Relaxed surfaces of SrCo2F6 (P-31m)

Miller indices refer to the conventional cell with roughly a = 5.4 Å, c = 5.2 Å. A slab's termination, or an adsorbate's site, needn't be the most stable one. Unless it was free, the lattice is the bulk crystal's, which may come from another functional.

A (10-11) slab (6 Co, 18 F and 3 Sr atoms, net moment 18 μB), relaxed in r2SCAN:
27
Lattice="5.3462 0 0 2.6731 6.9501 0 0 0 24.7458" pbc="T T F"
F 6.957 6.913 7.747
F 3.384 2.745 8.047
Co 2.75 0.968 8.426
F 4.453 6.115 8.671
F 0.95 1.642 8.967
Sr 5.278 3.847 8.956
Co 2.677 6.783 9.411
F 1.902 4.939 9.907
F 3.732 0.786 10.215
F 4.399 3.863 11.165
F 3.477 6.589 11.302
Co 2.668 4.777 11.779
F 1.706 3.002 12.115
Sr 2.673 0.781 12.373
F 6.313 5.511 12.631
Co 5.351 3.736 12.967
F 4.543 1.924 13.444
F 3.62 4.65 13.58
F 1.615 0.777 14.531
F 6.118 3.574 14.839
Co 5.342 1.73 15.334
Sr 2.741 4.666 15.789
F 7.069 6.871 15.779
F 3.567 2.398 16.074
Co 2.596 0.595 16.32
F 4.635 5.768 16.699
F 1.062 1.6 16.999

A (2-1-12) slab (12 Co, 36 F and 6 Sr atoms, net moment 36 μB), relaxed in r2SCAN:
54
Lattice="7.4465 0 0 0 9.2599 0 0 0 27.3331" pbc="T T F"
F 7.154 0 7.911
F 1.822 1.755 8.871
F 1.822 7.505 8.871
Sr 3.426 0 9.209
Co 7.367 1.501 9.153
Co 7.367 7.759 9.153
F 5.331 1.567 9.434
F 5.331 7.693 9.434
F 4.669 4.63 9.601
F 7.28 3.175 10.22
F 7.28 6.085 10.22
F 0.159 0 10.513
Sr 1.777 4.63 10.704
Co 5.281 3.113 10.769
Co 5.281 6.147 10.769
F 3.326 2.894 11.327
F 3.326 6.366 11.327
F 3.365 0 11.549
F 5.572 4.63 12.088
F 5.503 1.733 12.315
F 5.503 7.527 12.315
Co 3.532 1.543 12.837
Co 3.532 7.717 12.837
Sr 7.125 0 12.862
F 1.291 4.63 13.132
F 1.506 1.596 13.152
F 1.506 7.664 13.152
F 3.776 0 14.201
F 3.561 3.034 14.181
F 3.561 6.226 14.181
Co 1.535 3.087 14.496
Sr 5.388 4.63 14.472
Co 1.535 6.173 14.496
F 7.01 2.897 15.018
F 7.01 6.363 15.018
F 6.942 0 15.245
F 1.702 4.63 15.784
F 1.741 1.736 16.006
F 1.741 7.524 16.006
Sr 3.29 0 16.629
Co 7.233 1.517 16.565
Co 7.233 7.743 16.565
F 4.908 4.63 16.82
F 5.233 1.455 17.113
F 5.233 7.805 17.113
F 0.398 0 17.732
F 7.182 3.063 17.899
F 7.182 6.197 17.899
Sr 1.641 4.63 18.124
Co 5.146 3.129 18.18
Co 5.146 6.131 18.18
F 3.245 2.875 18.462
F 3.245 6.385 18.462
F 5.36 4.63 19.422

A (11-22) slab (12 Co, 36 F and 6 Sr atoms, net moment 36 μB), relaxed in r2SCAN:
54
Lattice="7.4465 0 0 0 9.2599 0 0 0 25.2168" pbc="T T F"
F 1.21 0 7.642
F 6.041 0 7.751
F 5.927 2.792 7.846
F 5.927 6.467 7.846
Co 7.401 1.554 8.051
Co 7.401 7.706 8.051
Sr 3.623 0 8.15
F 1.495 2.674 8.219
F 1.495 6.586 8.219
F 4.16 4.63 9.552
F 3.972 1.649 9.715
Sr 1.738 4.63 9.662
F 3.972 7.611 9.715
Co 5.455 3.081 9.773
Co 5.455 6.179 9.773
F 6.862 1.604 10.009
F 6.774 4.63 10.026
F 6.862 7.656 10.009
F 2.16 0 11.312
F 2.087 3.028 11.552
F 2.087 6.232 11.552
Co 3.476 1.547 11.698
Co 3.476 7.713 11.698
Sr 7.188 0 11.779
F 4.952 2.954 11.763
F 4.952 6.306 11.763
F 4.763 0 11.935
F 0.304 4.63 13.281
Sr 5.325 4.63 13.438
F 0.114 1.676 13.454
Co 1.591 3.083 13.518
Co 1.591 6.177 13.518
F 0.114 7.584 13.454
F 2.98 1.602 13.665
F 2.98 7.658 13.665
F 2.907 4.63 13.905
F 5.739 0 15.19
F 5.651 3.026 15.207
F 5.651 6.234 15.207
Co 7.058 1.549 15.444
Co 7.058 7.711 15.444
F 1.095 2.981 15.501
F 1.095 6.279 15.501
Sr 3.329 0 15.555
F 0.907 0 15.665
F 3.572 1.956 16.998
F 3.572 7.304 16.998
Sr 1.444 4.63 17.067
Co 5.112 3.076 17.166
Co 5.112 6.184 17.166
F 6.586 1.837 17.371
F 6.586 7.422 17.371
F 6.472 4.63 17.466
F 3.857 4.63 17.575

A (11-20) slab (8 Co, 24 F and 4 Sr atoms, net moment 24 μB), relaxed in r2SCAN:
36
Lattice="5.1834 0 0 0 9.2599 0 0 0 25.3324" pbc="T T F"
F 1.469 1.669 7.837
F 1.619 4.63 7.772
F 1.469 7.591 7.837
Sr 0.074 0 8.746
Co 2.416 3.101 8.669
Co 2.416 6.159 8.669
F 3.597 4.63 9.378
F 3.69 1.739 9.561
F 3.69 7.52 9.561
F 1.473 2.955 10.466
F 1.473 6.305 10.466
F 1.568 0 10.579
Co 2.653 1.548 11.328
Sr 5.128 4.63 11.295
Co 2.653 7.712 11.328
F 3.797 0 12.024
F 3.658 3.009 12.3
F 3.658 6.251 12.3
F 1.525 1.621 13.032
F 1.525 7.639 13.032
F 1.387 4.63 13.308
Sr 0.055 0 14.037
Co 2.53 3.082 14.004
Co 2.53 6.178 14.004
F 3.615 4.63 14.753
F 3.711 1.675 14.867
F 3.711 7.585 14.867
F 1.493 2.891 15.771
F 1.493 6.369 15.771
F 1.586 0 15.955
Sr 5.109 4.63 16.587
Co 2.768 1.529 16.663
Co 2.768 7.731 16.663
F 3.715 2.961 17.495
F 3.715 6.299 17.495
F 3.565 0 17.56
